Relaxed structures from a DFT study of interstitial Zn in Si (Fd-3m)

They can include metastable forms and reference structures, such as a clean host or a free molecule. Learned potentials proposed many of the starting structures, and made any amorphous part.

A periodic cell (Si216Zn), relaxed in HSE06:
217
Lattice="16.3327 0 0 0 0 16.3327 0 -16.3327 0" pbc="T T T"
Si 6.124 -15.652 0.681
Si 0.695 -15.647 0.686
Si 11.508 -15.592 0.741
Si 3.404 -12.927 0.68
Si 8.826 -12.909 0.679
Si 14.297 -12.916 0.686
Si 0.684 -10.207 0.68
Si 6.12 -10.203 0.68
Si 11.568 -10.207 0.681
Si 3.408 -7.491 0.68
Si 8.844 -7.488 0.68
Si 14.292 -7.488 0.681
Si 0.702 -4.785 0.679
Si 6.123 -4.767 0.68
Si 11.563 -4.779 0.686
Si 14.352 -2.103 0.741
Si 3.404 -2.043 0.681
Si 8.832 -2.048 0.686
Si 4.762 -14.291 2.042
Si 15.652 -14.292 2.041
Si 2.042 -11.57 2.041
Si 7.475 -11.558 2.044
Si 12.928 -11.564 2.045
Si 4.764 -8.847 2.042
Si 10.207 -8.846 2.042
Si 15.653 -8.849 2.042
Si 2.053 -6.136 2.044
Si 7.486 -6.125 2.041
Si 12.932 -6.13 2.045
Si 4.765 -3.404 2.042
Si 10.208 -3.403 2.041
Si 2.047 -0.683 2.045
Si 7.481 -0.679 2.045
Si 10.146 -14.23 2.103
Si 15.714 -3.465 2.103
Si 12.93 -0.681 2.075
Si 3.404 -15.653 3.405
Si 8.826 -15.654 3.423
Si 14.297 -15.647 3.417
Si 0.681 -12.931 3.402
Si 6.122 -12.929 3.403
Si 11.57 -12.909 3.423
Si 3.403 -10.208 3.402
Si 8.846 -10.206 3.403
Si 14.291 -10.207 3.405
Si 0.682 -7.489 3.403
Si 6.125 -7.486 3.402
Si 11.569 -7.488 3.405
Si 3.405 -4.765 3.403
Si 8.847 -4.764 3.402
Si 14.29 -4.785 3.423
Si 0.702 -2.041 3.423
Si 6.123 -2.042 3.405
Si 11.563 -2.048 3.417
Si 2.042 -14.292 4.763
Si 7.475 -14.289 4.774
Si 12.928 -14.288 4.768
Si 4.762 -11.569 4.764
Si 10.205 -11.558 4.774
Si 15.652 -11.57 4.763
Si 2.042 -8.849 4.764
Si 7.485 -8.846 4.764
Si 12.93 -8.847 4.766
Si 4.765 -6.126 4.764
Si 10.208 -6.125 4.763
Si 15.655 -6.136 4.774
Si 2.053 -3.406 4.774
Si 7.486 -3.403 4.763
Si 12.932 -3.407 4.768
Si 4.764 -0.681 4.766
Si 10.204 -0.679 4.768
Si 15.656 -0.683 4.768
Si 0.684 -15.653 6.126
Si 6.12 -15.652 6.129
Si 11.568 -15.652 6.126
Si 3.403 -12.93 6.124
Si 8.846 -12.929 6.127
Si 14.291 -12.928 6.126
Si 0.681 -10.209 6.124
Si 6.125 -10.208 6.124
Si 11.569 -10.203 6.129
Si 3.403 -7.486 6.124
Si 8.847 -7.486 6.124
Si 14.292 -7.491 6.129
Si 0.682 -4.765 6.127
Si 6.125 -4.764 6.124
Si 11.569 -4.767 6.126
Si 3.408 -2.042 6.129
Si 8.844 -2.042 6.126
Si 14.292 -2.043 6.126
Si 4.764 -14.29 7.485
Si 10.207 -14.291 7.487
Si 15.653 -14.291 7.484
Si 2.042 -11.569 7.484
Si 7.485 -11.569 7.487
Si 12.93 -11.567 7.485
Si 4.764 -8.847 7.485
Si 10.207 -8.847 7.485
Si 15.653 -8.847 7.485
Si 2.042 -6.126 7.487
Si 7.485 -6.126 7.484
Si 12.93 -6.128 7.485
Si 4.764 -3.404 7.485
Si 10.207 -3.404 7.484
Si 15.653 -3.404 7.487
Si 2.045 -0.681 7.485
Si 7.483 -0.681 7.485
Si 12.93 -0.681 7.485
Si 3.408 -15.652 8.841
Si 8.844 -15.653 8.845
Si 14.292 -15.652 8.845
Si 0.682 -12.929 8.844
Si 6.125 -12.93 8.847
Si 11.569 -12.927 8.845
Si 3.403 -10.208 8.846
Si 8.847 -10.208 8.847
Si 14.292 -10.203 8.841
Si 0.681 -7.486 8.847
Si 6.125 -7.486 8.846
Si 11.569 -7.491 8.841
Si 3.403 -4.764 8.847
Si 8.846 -4.765 8.844
Si 14.291 -4.767 8.845
Si 0.684 -2.042 8.845
Si 6.12 -2.042 8.841
Si 11.568 -2.043 8.845
Si 2.053 -14.289 10.197
Si 7.486 -14.292 10.208
Si 12.932 -14.288 10.202
Si 4.765 -11.569 10.207
Si 10.208 -11.57 10.208
Si 15.655 -11.558 10.197
Si 2.042 -8.846 10.207
Si 7.485 -8.849 10.207
Si 12.93 -8.847 10.205
Si 4.762 -6.126 10.207
Si 10.205 -6.136 10.197
Si 15.652 -6.125 10.208
Si 2.042 -3.403 10.208
Si 7.475 -3.406 10.197
Si 12.928 -3.407 10.202
Si 4.764 -0.681 10.205
Si 10.204 -0.683 10.202
Si 15.656 -0.679 10.202
Si 0.702 -15.654 11.547
Si 14.29 -12.909 11.547
Si 11.57 -4.785 11.547
Si 8.826 -2.041 11.547
Si 6.123 -15.653 11.566
Si 11.563 -15.647 11.554
Si 3.405 -12.929 11.567
Si 8.847 -12.931 11.569
Si 0.682 -10.206 11.567
Si 6.125 -10.209 11.569
Si 11.569 -10.207 11.566
Si 3.403 -7.486 11.569
Si 8.846 -7.489 11.567
Si 14.291 -7.488 11.566
Si 0.681 -4.764 11.569
Si 6.122 -4.765 11.567
Si 3.404 -2.042 11.566
Si 14.297 -2.048 11.554
Si 4.765 -14.291 12.929
Si 10.208 -14.292 12.93
Si 15.714 -14.23 12.868
Si 2.053 -11.558 12.927
Si 7.486 -11.57 12.93
Si 12.932 -11.564 12.926
Si 4.764 -8.847 12.929
Si 10.207 -8.849 12.929
Si 15.653 -8.846 12.929
Si 2.042 -6.125 12.93
Si 7.475 -6.136 12.927
Si 12.928 -6.13 12.926
Si 10.146 -3.465 12.868
Si 4.762 -3.404 12.929
Si 15.652 -3.403 12.93
Si 2.047 -0.679 12.926
Si 7.481 -0.683 12.926
Si 12.93 -0.681 12.896
Si 14.352 -15.592 14.23
Si 11.508 -2.103 14.23
Si 3.404 -15.652 14.29
Si 8.832 -15.647 14.285
Si 0.702 -12.909 14.292
Si 6.123 -12.928 14.291
Si 11.564 -12.916 14.285
Si 3.408 -10.203 14.29
Si 8.844 -10.207 14.291
Si 14.292 -10.207 14.29
Si 0.684 -7.488 14.291
Si 6.12 -7.491 14.29
Si 11.568 -7.488 14.29
Si 3.404 -4.767 14.291
Si 8.826 -4.785 14.292
Si 14.297 -4.779 14.285
Si 0.695 -2.048 14.285
Si 6.124 -2.043 14.29
Si 2.047 -14.288 15.65
Si 15.656 -11.564 15.65
Si 10.204 -6.13 15.65
Si 7.481 -3.407 15.65
Si 7.481 -14.288 15.654
Si 12.93 -14.258 15.652
Si 4.764 -11.567 15.652
Si 10.204 -11.564 15.654
Si 2.045 -8.847 15.652
Si 7.483 -8.847 15.652
Si 12.93 -8.847 15.652
Si 4.764 -6.128 15.652
Si 15.656 -6.13 15.654
Si 2.047 -3.407 15.654
Si 12.93 -3.437 15.652
Si 4.764 -0.681 15.652
Si 10.174 -0.681 15.652
Zn 12.93 -0.681 15.652
Si 15.686 -0.681 15.652
